Relaxed structures: R-3m AgInO2(01-12) on P-3m1 HfSe2(0001)

4 cells of AgInO2(01-12) on 7 of HfSe2(0001), with [2-1-10] along [1-100]; the film is strained by −0.2% and −0.7% in the plane and +0.5% along its normal. The learned potential PET-MAD placed the film on the substrate, for up to three pairs of terminations. DFT then relaxed up to 6 Å on each side of the interface, with the rest of the substrate held and the rest of the film rigid, and the same atoms of each slab alone.

The interface (36 Ag, 28 Hf, 36 In, 72 O and 56 Se atoms), relaxed in r2SCAN+rVV10:
228
Lattice="0 6.5034 0 -13.1417 -3.2517 0 0 0 60.48" pbc="T T F"
Se -11.267 -2.169 6.705
Se -9.389 1.083 6.705
Se -5.635 1.083 6.705
Se -1.88 1.083 6.705
Se -7.512 4.334 6.705
Se -3.757 4.334 6.705
Se -0.003 4.334 6.705
Hf -11.268 -0.006 8.259
Hf -7.514 -0.006 8.259
Hf -3.759 -0.006 8.259
Hf -9.391 3.245 8.259
Hf -5.636 3.245 8.259
Hf -1.881 3.245 8.259
Hf -0.004 6.497 8.259
Se -9.389 -1.082 9.81
Se -5.634 -1.082 9.81
Se -11.266 2.17 9.81
Se -7.511 2.17 9.81
Se -3.756 2.17 9.81
Se -0.002 2.17 9.81
Se -1.879 5.422 9.81
Se -11.264 -2.168 12.917
Se -9.387 1.084 12.917
Se -5.632 1.084 12.917
Se -1.877 1.084 12.917
Se -7.509 4.336 12.917
Se -3.755 4.336 12.917
Se 0 4.336 12.917
Hf -11.264 0 14.472
Hf -7.509 0 14.472
Hf -3.755 0 14.472
Hf 0 0 14.472
Hf -9.387 3.252 14.472
Hf -5.632 3.252 14.472
Hf -1.877 3.252 14.472
Se -9.387 -1.084 16.027
Se -5.632 -1.084 16.027
Se -11.264 2.168 16.027
Se -7.509 2.168 16.027
Se -3.755 2.168 16.027
Se 0 2.168 16.027
Se -1.877 5.42 16.027
Se -11.264 -2.168 19.107
Se -9.387 1.084 19.107
Se -5.632 1.084 19.107
Se -1.877 1.084 19.107
Se -7.509 4.336 19.107
Se -3.755 4.336 19.107
Se 0 4.336 19.107
Hf -11.264 0 20.662
Hf -7.509 0 20.662
Hf -3.755 0 20.662
Hf 0 0 20.662
Hf -9.387 3.252 20.662
Hf -5.632 3.252 20.662
Hf -1.877 3.252 20.662
Se -9.387 -1.084 22.217
Se -5.632 -1.084 22.217
Se -11.264 2.168 22.217
Se -7.509 2.168 22.217
Se -3.755 2.168 22.217
Se 0 2.168 22.217
Se -1.877 5.42 22.217
Se -11.262 -2.132 25.295
Se -9.375 1.108 25.294
Se -5.633 1.117 25.293
Se -1.882 1.094 25.29
Se -7.517 4.339 25.295
Se -3.745 4.37 25.297
Se -0.005 4.351 25.288
Hf -13.131 -3.244 26.834
Hf -11.255 0.038 26.849
Hf -7.503 -0.002 26.836
Hf -5.616 3.278 26.846
Hf -1.887 3.26 26.84
Hf -3.762 0.035 26.861
Hf -9.407 3.275 26.855
Se -9.388 -1.057 28.437
Se -5.627 -1.055 28.361
Se -11.26 2.192 28.393
Se -7.517 2.185 28.414
Se -3.755 2.197 28.427
Se -0.011 2.188 28.367
Se -1.866 5.439 28.44
O -12.257 -2.65 30.873
O -12.261 0.621 30.865
O -5.689 0.614 30.862
O -5.687 3.865 30.871
In -6.867 2.239 31.428
In -0.298 5.489 31.441
In -6.843 -1.01 31.47
Ag -10.293 0.621 31.504
Ag -3.722 0.619 31.506
In -0.27 2.238 31.456
Ag -10.291 3.862 31.507
Ag -3.72 3.863 31.497
O -8.25 0.608 31.927
O -1.677 0.62 31.925
O -8.246 3.874 31.925
O -1.679 3.857 31.925
O -13.097 -1.011 33.579
O -6.527 -1.01 33.587
O -13.105 2.239 33.569
O -6.533 2.241 33.562
In -7.84 0.619 34.107
In -1.268 0.615 34.106
In -7.839 3.865 34.106
In -1.269 3.866 34.106
Ag -11.117 -1.011 34.165
Ag -4.545 -1.01 34.168
Ag -11.122 2.242 34.155
Ag -4.551 2.242 34.152
O -9.126 -1.01 34.707
O -9.131 2.243 34.707
O -2.56 2.241 34.706
O -2.556 5.493 34.708
O -7.338 0.607 36.231
O -0.767 0.607 36.231
O -7.338 3.858 36.231
O -0.767 3.858 36.231
Ag -11.921 -2.62 36.83
In -8.636 -1.002 36.834
Ag -11.921 0.631 36.83
Ag -5.35 0.631 36.83
In -8.636 2.25 36.834
In -2.065 2.25 36.834
Ag -5.35 3.883 36.83
In -2.065 5.501 36.834
O -9.934 0.641 37.438
O -3.363 0.641 37.438
O -9.934 3.893 37.438
O -3.363 3.893 37.438
O -8.152 -1.019 38.963
O -8.152 2.232 38.963
O -1.581 2.232 38.963
O -1.581 5.484 38.963
Ag -12.734 -0.995 39.562
Ag -6.163 -0.995 39.562
In -9.449 0.624 39.565
In -2.879 0.624 39.565
Ag -12.734 2.257 39.562
Ag -6.163 2.257 39.562
In -9.449 3.876 39.565
In -2.879 3.876 39.565
O -10.748 -0.985 40.169
O -4.177 -0.985 40.169
O -10.748 2.267 40.169
O -4.177 2.267 40.169
O -8.966 0.607 41.694
O -2.395 0.607 41.694
O -8.966 3.858 41.694
O -2.395 3.858 41.694
In -10.263 -1.002 42.297
Ag -6.977 0.631 42.293
Ag -0.406 0.631 42.293
In -10.263 2.25 42.297
In -3.692 2.25 42.297
Ag -6.977 3.883 42.293
Ag -0.406 3.883 42.293
In -3.692 5.501 42.297
O -11.562 -2.611 42.901
O -11.562 0.641 42.901
O -4.991 0.641 42.901
O -4.991 3.893 42.901
O -9.779 -1.019 44.426
O -9.779 2.232 44.426
O -3.208 2.232 44.426
O -3.208 5.484 44.426
In -11.077 -2.628 45.028
Ag -7.791 -0.995 45.025
In -11.077 0.624 45.028
In -4.506 0.624 45.028
Ag -7.791 2.257 45.025
Ag -1.22 2.257 45.025
In -4.506 3.876 45.028
Ag -1.22 5.509 45.025
O -12.375 -0.985 45.632
O -5.804 -0.985 45.632
O -12.375 2.267 45.632
O -5.804 2.267 45.632
O -10.593 0.607 47.157
O -4.022 0.607 47.157
O -10.593 3.858 47.157
O -4.022 3.858 47.157
In -11.89 -1.002 47.76
In -5.32 -1.002 47.76
Ag -8.605 0.631 47.756
Ag -2.034 0.631 47.756
In -11.89 2.25 47.76
In -5.32 2.25 47.76
Ag -8.605 3.883 47.756
Ag -2.034 3.883 47.756
O -6.618 0.641 48.364
O -0.047 0.641 48.364
O -6.618 3.893 48.364
O -0.047 3.893 48.364
O -11.382 -0.992 49.87
O -4.812 -0.992 49.87
O -11.382 2.26 49.87
O -4.812 2.26 49.87
Ag -9.385 -0.986 50.409
Ag -9.385 2.266 50.409
Ag -2.815 2.266 50.409
Ag -2.815 5.517 50.409
In -12.658 -2.618 50.494
In -12.658 0.634 50.494
In -6.087 0.634 50.494
In -6.087 3.886 50.494
O -7.403 -0.991 51.01
O -7.403 2.261 51.01
O -0.832 2.261 51.01
O -0.832 5.513 51.01
O -12.243 -2.615 52.663
O -12.243 0.636 52.663
O -5.672 0.636 52.663
O -5.672 3.888 52.663
In -7.093 -0.991 53.141
Ag -10.178 0.636 53.083
Ag -3.607 0.636 53.083
In -7.093 2.26 53.141
In -0.522 2.26 53.141
Ag -10.178 3.888 53.083
Ag -3.607 3.888 53.083
In -0.522 5.512 53.141
O -8.215 0.636 53.795
O -1.644 0.636 53.795
O -8.215 3.888 53.795
O -1.644 3.888 53.795

The strained slab of R-3m AgInO2(01-12) alone (36 Ag, 36 In and 72 O atoms), relaxed in r2SCAN+rVV10:
144
Lattice="0 6.5034 0 -13.1417 -3.2517 0 0 0 36" pbc="T T F"
O -12.278 -2.632 6.513
O -12.279 0.62 6.513
O -5.708 0.62 6.513
O -5.708 3.871 6.513
In -6.834 -1.006 7.151
Ag -10.317 0.621 7.219
Ag -3.747 0.621 7.219
In -6.835 2.246 7.151
In -0.263 2.246 7.151
Ag -10.317 3.872 7.219
Ag -3.746 3.871 7.219
In -0.264 5.498 7.151
O -8.254 0.62 7.624
O -1.683 0.62 7.624
O -8.254 3.872 7.624
O -1.683 3.872 7.624
O -13.094 -1.006 9.275
O -6.524 -1.006 9.275
O -13.094 2.245 9.275
O -6.524 2.245 9.275
In -7.838 0.62 9.802
In -1.267 0.62 9.802
In -7.838 3.872 9.802
In -1.267 3.872 9.802
Ag -11.116 -1.006 9.88
Ag -4.546 -1.005 9.881
Ag -11.116 2.246 9.88
Ag -4.545 2.246 9.88
O -9.121 -1.005 10.415
O -9.121 2.247 10.415
O -2.55 2.246 10.415
O -2.55 5.498 10.415
O -7.318 0.611 11.931
O -0.747 0.611 11.931
O -7.318 3.863 11.931
O -0.747 3.863 11.931
Ag -11.901 -2.616 12.53
In -8.616 -0.997 12.534
Ag -11.901 0.636 12.53
Ag -5.33 0.636 12.53
In -8.616 2.254 12.534
In -2.045 2.255 12.534
Ag -5.33 3.888 12.53
In -2.045 5.506 12.534
O -9.914 0.646 13.138
O -3.343 0.646 13.138
O -9.914 3.898 13.138
O -3.343 3.898 13.138
O -8.132 -1.015 14.663
O -8.132 2.237 14.663
O -1.561 2.237 14.663
O -1.561 5.489 14.663
Ag -12.714 -0.99 15.262
Ag -6.143 -0.99 15.262
In -9.429 0.629 15.265
In -2.858 0.629 15.265
Ag -12.714 2.262 15.262
Ag -6.143 2.262 15.262
In -9.429 3.88 15.265
In -2.858 3.88 15.265
O -10.728 -0.98 15.869
O -4.157 -0.98 15.869
O -10.728 2.272 15.869
O -4.157 2.272 15.869
O -8.945 0.611 17.394
O -2.375 0.611 17.394
O -8.945 3.863 17.394
O -2.375 3.863 17.394
In -10.243 -0.997 17.997
Ag -6.957 0.636 17.993
Ag -0.386 0.636 17.993
In -10.243 2.254 17.997
In -3.672 2.254 17.997
Ag -6.957 3.888 17.993
Ag -0.386 3.888 17.993
In -3.672 5.506 17.997
O -11.541 -2.606 18.601
O -11.541 0.646 18.601
O -4.971 0.646 18.601
O -4.971 3.898 18.601
O -9.759 -1.015 20.126
O -9.759 2.237 20.126
O -3.188 2.237 20.126
O -3.188 5.489 20.126
In -11.057 -2.623 20.729
Ag -7.771 -0.99 20.725
In -11.057 0.629 20.729
In -4.486 0.629 20.729
Ag -7.771 2.262 20.725
Ag -1.2 2.262 20.725
In -4.486 3.88 20.729
Ag -1.2 5.514 20.725
O -12.355 -0.98 21.332
O -5.784 -0.98 21.332
O -12.355 2.272 21.332
O -5.784 2.272 21.332
O -10.573 0.611 22.857
O -4.002 0.611 22.857
O -10.573 3.863 22.857
O -4.002 3.863 22.857
In -11.87 -0.997 23.46
In -5.3 -0.997 23.46
Ag -8.585 0.636 23.456
Ag -2.014 0.636 23.456
In -11.87 2.254 23.46
In -5.3 2.254 23.46
Ag -8.585 3.888 23.456
Ag -2.014 3.888 23.456
O -6.598 0.646 24.064
O -0.027 0.646 24.064
O -6.598 3.898 24.064
O -0.027 3.898 24.064
O -11.362 -0.987 25.57
O -4.792 -0.987 25.57
O -11.362 2.265 25.57
O -4.792 2.265 25.57
Ag -9.365 -0.981 26.109
Ag -9.365 2.27 26.109
Ag -2.795 2.27 26.109
Ag -2.795 5.522 26.109
In -12.638 -2.613 26.194
In -12.638 0.639 26.194
In -6.067 0.639 26.194
In -6.067 3.891 26.194
O -7.383 -0.986 26.71
O -7.383 2.266 26.71
O -0.812 2.266 26.71
O -0.812 5.518 26.71
O -12.223 -2.611 28.363
O -12.223 0.641 28.363
O -5.652 0.641 28.363
O -5.652 3.893 28.363
In -7.073 -0.987 28.841
Ag -10.158 0.641 28.783
Ag -3.587 0.641 28.783
In -7.073 2.265 28.841
In -0.502 2.265 28.841
Ag -10.158 3.893 28.783
Ag -3.587 3.893 28.783
In -0.502 5.517 28.841
O -8.195 0.641 29.495
O -1.624 0.641 29.495
O -8.195 3.892 29.495
O -1.624 3.892 29.495
